Relaxed structures from a DFT study of Ruddlesden-Popper Sr3Ti2O7; (001) film at -2% biaxial strain

They can include metastable forms, forms that only their symmetry keeps from distorting, and reference structures, such as a clean host or a free molecule. Many lattices were held, and may come from another functional. Learned potentials proposed many of the starting structures, and made any amorphous part.

A crystal, started in the Ruddlesden–Popper n = 2 structure (Sr3Ti2O7), relaxed in LDA while clamped as a (001) film:
{"group": "Ccce", "origin": 2, "cell": {"a": 5.335, "b": 20.396, "c": 5.335}, "sites": [["O", "4b", 0, 0.25, 0.75], ["O", "8f", 0, 0.0565, 0.75], ["O", "16i", 0.2246, 0.1541, 0.4746], ["Sr", "4a", 0, 0.25, 0.25], ["Sr", "8f", 0, 0.0641, 0.25], ["Ti", "8f", 0, 0.1528, 0.75]]}
